Relaxed structures: I4/mmm Tb2O2Te(103) on Fd-3m Ge(110)

2 cells of Tb2O2Te(103) on 3 of Ge(110), with [010] along [1-10]; the film is strained by +2.1% and −0.8% in the plane and −0.1% along its normal. The learned potential PET-MAD placed the film on the substrate, for up to three pairs of terminations. DFT then relaxed up to 6 Å on each side of the interface, with the rest of the substrate held and the rest of the film rigid, and the same atoms of each slab alone.

The interface (66 Ge, 6 H, 32 O, 32 Tb and 16 Te atoms), relaxed in r2SCAN+rVV10:
152
Lattice="4.0008 0 0 0 16.974 0 0 0 57.6" pbc="T T F"
H 0.011 1.942 6.671
H 2.002 5.136 6.667
H 0.011 7.6 6.671
H 2.002 10.793 6.667
H 0.011 13.258 6.671
H 2.002 16.451 6.667
Ge 0.004 2.852 7.912
Ge 2.004 4.229 7.912
Ge 0.004 8.509 7.912
Ge 2.004 9.887 7.912
Ge 0.004 14.168 7.912
Ge 2.004 15.545 7.912
Ge 2.004 0.001 9.884
Ge 0.004 1.418 9.884
Ge 2.004 5.659 9.884
Ge 0.004 7.076 9.884
Ge 2.004 11.317 9.884
Ge 0.004 12.734 9.884
Ge 0.002 2.829 11.886
Ge 2.003 4.246 11.886
Ge 0.002 8.487 11.886
Ge 2.003 9.904 11.886
Ge 0.002 14.145 11.886
Ge 2.003 15.562 11.886
Ge 2 0 13.887
Ge 0 1.415 13.887
Ge 2 5.658 13.887
Ge 0 7.072 13.887
Ge 2 11.316 13.887
Ge 0 12.73 13.887
Ge 0 2.829 15.887
Ge 2 4.244 15.887
Ge 0 8.487 15.887
Ge 2 9.902 15.887
Ge 0 14.145 15.887
Ge 2 15.559 15.887
Ge 2 0 17.888
Ge 0 1.415 17.888
Ge 2 5.658 17.888
Ge 0 7.072 17.888
Ge 2 11.316 17.888
Ge 0 12.73 17.888
Ge 0 2.829 19.888
Ge 2 4.244 19.888
Ge 0 8.487 19.888
Ge 2 9.902 19.888
Ge 0 14.145 19.888
Ge 2 15.559 19.888
Ge 2 0 21.889
Ge 0 1.415 21.889
Ge 2 5.658 21.889
Ge 0 7.072 21.889
Ge 2 11.316 21.889
Ge 0 12.73 21.889
Ge 2.001 15.537 23.844
Ge 0.017 2.833 23.903
Ge 2.014 4.274 23.941
Ge 0.006 8.477 23.91
Ge 2.003 9.883 23.866
Ge 3.994 14.149 23.873
Ge 0.058 1.333 25.827
Ge 1.932 11.345 25.792
Ge 2.056 16.893 25.845
Ge 3.948 12.722 25.854
Ge 2.008 5.724 25.992
Ge 4 7.147 26.008
Ge 2.106 3.962 27.71
Ge 0.064 14.28 27.748
Ge 3.945 8.866 27.815
Ge 0.095 2.497 27.956
Ge 1.968 10.319 27.98
Ge 2.062 15.771 28.016
O 2.173 4.555 29.592
O 0.093 13.374 29.557
Te 3.065 8.026 30.277
Tb 0.212 5.198 30.426
Tb 0.105 11.199 30.351
Tb 2.145 2.253 30.479
Tb 2.099 14.138 30.469
Te 0.106 16.716 30.815
O 2.115 11.961 31.107
O 0.134 3.207 31.202
O 0.154 10.527 32.518
O 2.133 2.027 32.69
Te 2.008 5.63 33.171
Tb 0.149 8.406 33.281
Tb 2.142 11.318 33.289
Te 0.147 14 33.32
Tb 2.133 16.855 33.319
Tb 0.134 2.76 33.4
O 2.148 9.159 33.985
O 0.135 0.672 34.106
O 0.14 7.806 35.462
O 2.14 16.293 35.462
Tb 0.14 5.7 36.126
Tb 2.14 14.187 36.126
Tb 0.141 0.065 36.212
Te 2.142 2.877 36.172
Tb 2.141 8.552 36.212
Te 0.142 11.364 36.172
O 2.139 6.446 36.875
O 0.139 14.933 36.875
O 0.14 5.137 38.306
O 2.14 13.624 38.306
Te 2.142 0.208 39.016
Tb 0.14 3.031 38.97
Te 0.142 8.695 39.016
Tb 2.14 11.518 38.97
Tb 2.141 5.883 39.056
Tb 0.141 14.37 39.056
O 2.139 3.777 39.719
O 0.139 12.264 39.719
O 0.14 2.468 41.15
O 2.14 10.955 41.15
Tb 0.14 0.362 41.815
Tb 2.14 8.849 41.815
Tb 2.141 3.214 41.9
Te 0.142 6.026 41.86
Tb 0.141 11.701 41.9
Te 2.142 14.513 41.86
O 2.139 1.108 42.564
O 0.139 9.595 42.564
O 2.14 8.286 43.994
O 0.14 16.773 43.994
Tb 2.141 0.545 44.744
Te 0.142 3.357 44.705
Tb 2.14 6.18 44.659
Tb 0.141 9.032 44.744
Te 2.142 11.844 44.705
Tb 0.14 14.667 44.659
O 0.139 6.926 45.408
O 2.139 15.413 45.408
O 2.14 5.609 46.802
O 0.14 14.096 46.802
Tb 2.139 3.486 47.401
Tb 0.139 11.973 47.401
Te 0.142 0.652 47.554
Tb 0.14 6.378 47.583
Te 2.142 9.139 47.554
Tb 2.14 14.865 47.583
O 0.139 4.216 48.123
O 2.139 12.703 48.123
O 2.141 2.957 49.598
O 0.14 11.444 49.598
Tb 0.14 3.75 50.24
Tb 2.14 12.237 50.24
Tb 2.135 0.896 50.313
Tb 0.135 9.383 50.313
Te 2.14 6.44 50.385
Te 0.14 14.927 50.385
O 0.141 1.659 50.995
O 2.141 10.146 50.995

The strained slab of I4/mmm Tb2O2Te(103) alone (32 O, 32 Tb and 16 Te atoms), relaxed in r2SCAN+rVV10:
80
Lattice="4.0008 0 0 0 16.974 0 0 0 34.56" pbc="T T F"
O 2.155 4.601 6.683
O 0.147 13.089 6.683
Te 2.142 8.312 7.301
Te 0.159 16.798 7.301
Tb 2.155 2.492 7.433
Tb 0.155 5.373 7.368
Tb 0.146 10.979 7.433
Tb 2.149 13.861 7.368
O 0.155 3.299 8.09
O 2.147 11.787 8.09
O 2.155 2.047 9.57
O 0.147 10.534 9.571
Tb 0.149 8.362 10.11
Tb 2.153 16.849 10.11
Te 2.157 5.59 10.153
Te 0.133 14.077 10.153
Tb 0.154 2.786 10.299
Tb 2.148 11.273 10.299
O 0.152 0.647 10.895
O 2.15 9.134 10.895
O 0.151 7.82 12.307
O 2.151 16.307 12.307
Te 2.153 2.891 13.017
Tb 0.151 5.714 12.971
Te 0.153 11.378 13.017
Tb 2.151 14.201 12.971
Tb 0.152 0.079 13.057
Tb 2.153 8.566 13.057
O 2.151 6.46 13.72
O 0.15 14.947 13.72
O 0.151 5.151 15.151
O 2.151 13.638 15.151
Tb 0.151 3.045 15.815
Tb 2.151 11.532 15.815
Te 2.153 0.222 15.861
Tb 2.153 5.897 15.901
Te 0.153 8.709 15.861
Tb 0.152 14.384 15.901
O 2.151 3.791 16.564
O 0.15 12.278 16.564
O 0.151 2.482 17.995
O 2.151 10.969 17.995
Tb 0.151 0.376 18.659
Tb 2.153 3.228 18.745
Te 0.153 6.04 18.705
Tb 2.151 8.863 18.659
Tb 0.152 11.715 18.745
Te 2.153 14.527 18.705
O 2.151 1.123 19.409
O 0.15 9.61 19.409
O 2.151 8.3 20.839
O 0.151 16.787 20.839
Te 0.153 3.371 21.549
Tb 2.151 6.194 21.503
Te 2.153 11.858 21.549
Tb 0.151 14.681 21.503
Tb 2.153 0.559 21.589
Tb 0.152 9.046 21.589
O 0.15 6.941 22.253
O 2.151 15.428 22.253
O 2.151 5.623 23.647
O 0.151 14.11 23.647
Tb 2.15 3.5 24.246
Tb 0.15 11.987 24.246
Te 0.153 0.667 24.399
Tb 0.151 6.392 24.428
Te 2.154 9.154 24.399
Tb 2.152 14.879 24.428
O 0.15 4.23 24.968
O 2.15 12.717 24.968
O 2.152 2.971 26.443
O 0.151 11.458 26.443
Tb 0.151 3.764 27.085
Tb 2.151 12.251 27.085
Tb 2.147 0.91 27.158
Te 2.152 6.454 27.23
Tb 0.146 9.397 27.158
Te 0.151 14.941 27.23
O 0.152 1.673 27.84
O 2.152 10.16 27.84
